Relaxed structures from a DFT study of Y on Ru's site in Ru (P63/mmc)

They can include metastable forms and reference structures, such as a clean host or a free molecule. Learned potentials proposed many of the starting structures, and made any amorphous part.

A periodic cell (Ru215Y), relaxed in r2SCAN:
216
Lattice="12.1703 -7.0265 0 0 -14.0531 0 0 0 -17.0541" pbc="T T T"
Ru 8.115 -17.177 -15.988
Ru 10.77 -17.099 -15.988
Ru 4.057 -14.834 -15.988
Ru 6.763 -14.836 -15.988
Ru 9.467 -14.822 -15.988
Y 0 -12.492 -15.988
Ru 2.795 -12.489 -15.988
Ru 5.418 -12.499 -15.988
Ru 8.114 -12.492 -15.988
Ru 10.819 -12.489 -15.988
Ru 4.055 -10.15 -15.988
Ru 6.759 -10.15 -15.988
Ru 9.455 -10.154 -15.988
Ru 1.4 -10.072 -15.988
Ru 10.775 -7.888 -15.988
Ru 0 -7.807 -15.988
Ru 2.703 -7.796 -15.988
Ru 5.407 -7.809 -15.988
Ru 8.114 -7.807 -15.988
Ru 1.352 -5.463 -15.988
Ru 4.057 -5.465 -15.988
Ru 6.752 -5.472 -15.988
Ru 9.375 -5.462 -15.988
Ru 0 -3.121 -15.988
Ru 2.715 -3.127 -15.988
Ru 5.411 -3.124 -15.988
Ru 1.395 -0.861 -15.988
Ru 9.481 -17.966 -13.858
Ru 5.41 -15.615 -13.855
Ru 8.113 -15.615 -13.853
Ru 6.772 -13.276 -13.854
Ru 9.463 -13.261 -13.854
Ru 2.689 -10.939 -13.858
Ru 5.409 -10.93 -13.853
Ru 8.105 -10.938 -13.854
Ru 10.819 -10.93 -13.853
Ru 4.057 -8.589 -13.853
Ru 6.76 -8.589 -13.855
Ru 0 -6.244 -13.855
Ru 2.707 -6.235 -13.854
Ru 5.398 -6.249 -13.854
Ru 1.352 -3.904 -13.853
Ru 4.065 -3.911 -13.854
Ru 6.762 -3.903 -13.853
Ru 0 -1.544 -13.858
Ru 10.812 -15.604 -13.84
Ru 1.403 -13.302 -13.765
Ru 4.068 -13.273 -13.84
Ru 0 -10.872 -13.765
Ru 1.358 -8.578 -13.84
Ru 9.46 -8.598 -13.84
Ru 10.767 -6.275 -13.765
Ru 8.102 -6.246 -13.84
Ru 2.711 -1.572 -13.84
Ru 5.409 -17.174 -11.723
Ru 8.114 -17.176 -11.725
Ru 10.801 -17.167 -11.698
Ru 4.06 -14.836 -11.718
Ru 6.76 -14.835 -11.723
Ru 9.462 -14.827 -11.719
Ru 0 -12.492 -11.725
Ru 2.721 -12.481 -11.698
Ru 5.416 -12.492 -11.719
Ru 8.114 -12.492 -11.722
Ru 10.82 -12.492 -11.723
Ru 9.462 -10.156 -11.719
Ru 1.37 -10.14 -11.698
Ru 4.056 -10.15 -11.725
Ru 6.761 -10.148 -11.723
Ru 0 -7.803 -11.718
Ru 2.708 -7.801 -11.719
Ru 5.41 -7.808 -11.723
Ru 8.11 -7.809 -11.718
Ru 10.819 -7.827 -11.698
Ru 1.351 -5.466 -11.723
Ru 4.057 -5.465 -11.722
Ru 6.754 -5.465 -11.719
Ru 9.449 -5.455 -11.698
Ru 0 -3.122 -11.725
Ru 2.708 -3.129 -11.719
Ru 1.352 -0.801 -11.698
Ru 9.464 -17.956 -9.591
Ru 5.411 -15.616 -9.59
Ru 8.113 -15.614 -9.592
Ru 10.816 -15.608 -9.585
Ru 1.354 -13.273 -9.589
Ru 4.063 -13.274 -9.585
Ru 6.763 -13.274 -9.59
Ru 9.466 -13.27 -9.59
Ru 0 -10.928 -9.589
Ru 2.706 -10.929 -9.591
Ru 5.41 -10.93 -9.592
Ru 8.111 -10.931 -9.59
Ru 10.818 -10.931 -9.592
Ru 1.354 -8.582 -9.585
Ru 4.057 -8.588 -9.592
Ru 6.759 -8.589 -9.59
Ru 9.461 -8.593 -9.585
Ru 0 -6.244 -9.59
Ru 2.704 -6.244 -9.59
Ru 5.407 -6.247 -9.59
Ru 8.107 -6.247 -9.585
Ru 10.816 -6.247 -9.589
Ru 1.352 -3.904 -9.592
Ru 4.059 -3.904 -9.59
Ru 6.761 -3.903 -9.592
Ru 0 -1.563 -9.591
Ru 2.709 -1.567 -9.585
Ru 8.113 -17.176 -7.461
Ru 10.816 -17.175 -7.461
Ru 4.059 -14.835 -7.461
Ru 6.762 -14.835 -7.461
Ru 9.465 -14.832 -7.461
Ru 0 -12.492 -7.461
Ru 2.706 -12.49 -7.461
Ru 5.411 -12.491 -7.461
Ru 8.114 -12.492 -7.461
Ru 10.819 -12.491 -7.461
Ru 9.465 -10.151 -7.461
Ru 1.354 -10.148 -7.461
Ru 4.057 -10.149 -7.461
Ru 6.76 -10.149 -7.461
Ru 0 -7.805 -7.461
Ru 2.706 -7.806 -7.461
Ru 5.409 -7.808 -7.461
Ru 8.111 -7.809 -7.461
Ru 10.818 -7.81 -7.461
Ru 1.352 -5.464 -7.461
Ru 4.057 -5.465 -7.461
Ru 6.759 -5.465 -7.461
Ru 9.464 -5.464 -7.461
Ru 0 -3.124 -7.461
Ru 2.705 -3.125 -7.461
Ru 5.41 -3.123 -7.461
Ru 1.352 -0.783 -7.461
Ru 9.464 -17.956 -5.332
Ru 5.411 -15.616 -5.332
Ru 8.113 -15.614 -5.331
Ru 10.816 -15.608 -5.337
Ru 1.354 -13.273 -5.333
Ru 4.063 -13.274 -5.337
Ru 6.763 -13.274 -5.332
Ru 9.466 -13.27 -5.332
Ru 0 -10.928 -5.333
Ru 2.706 -10.929 -5.332
Ru 5.41 -10.93 -5.331
Ru 8.111 -10.931 -5.332
Ru 10.818 -10.931 -5.331
Ru 1.354 -8.582 -5.337
Ru 4.057 -8.588 -5.331
Ru 6.759 -8.589 -5.332
Ru 9.461 -8.593 -5.337
Ru 0 -6.244 -5.332
Ru 2.704 -6.244 -5.332
Ru 5.407 -6.247 -5.332
Ru 8.107 -6.247 -5.337
Ru 10.816 -6.247 -5.333
Ru 1.352 -3.904 -5.331
Ru 4.059 -3.904 -5.332
Ru 6.761 -3.903 -5.331
Ru 0 -1.563 -5.332
Ru 2.709 -1.567 -5.337
Ru 5.409 -17.174 -3.199
Ru 8.114 -17.176 -3.198
Ru 10.801 -17.167 -3.224
Ru 4.06 -14.836 -3.205
Ru 6.76 -14.835 -3.199
Ru 9.462 -14.827 -3.203
Ru 0 -12.492 -3.197
Ru 2.721 -12.481 -3.224
Ru 5.416 -12.492 -3.203
Ru 8.114 -12.492 -3.201
Ru 10.82 -12.492 -3.199
Ru 9.462 -10.156 -3.203
Ru 1.37 -10.14 -3.224
Ru 4.056 -10.15 -3.198
Ru 6.761 -10.148 -3.199
Ru 0 -7.803 -3.205
Ru 2.708 -7.801 -3.203
Ru 5.41 -7.808 -3.199
Ru 8.11 -7.809 -3.205
Ru 10.819 -7.827 -3.224
Ru 1.351 -5.466 -3.199
Ru 4.057 -5.465 -3.201
Ru 6.754 -5.465 -3.203
Ru 9.449 -5.455 -3.224
Ru 0 -3.122 -3.198
Ru 2.708 -3.129 -3.203
Ru 1.352 -0.801 -3.224
Ru 1.403 -13.302 -1.157
Ru 0 -10.872 -1.157
Ru 10.767 -6.275 -1.157
Ru 9.481 -17.966 -1.064
Ru 5.41 -15.615 -1.067
Ru 8.113 -15.615 -1.07
Ru 10.812 -15.604 -1.082
Ru 4.068 -13.273 -1.082
Ru 6.772 -13.276 -1.068
Ru 9.463 -13.261 -1.068
Ru 2.689 -10.939 -1.064
Ru 5.409 -10.93 -1.07
Ru 8.105 -10.938 -1.068
Ru 10.819 -10.93 -1.07
Ru 1.358 -8.578 -1.082
Ru 4.057 -8.589 -1.07
Ru 6.76 -8.589 -1.067
Ru 9.46 -8.598 -1.082
Ru 0 -6.244 -1.067
Ru 2.707 -6.235 -1.068
Ru 5.398 -6.249 -1.068
Ru 8.102 -6.246 -1.082
Ru 1.352 -3.904 -1.07
Ru 4.065 -3.911 -1.068
Ru 6.762 -3.903 -1.07
Ru 2.711 -1.572 -1.082
Ru 0 -1.544 -1.064
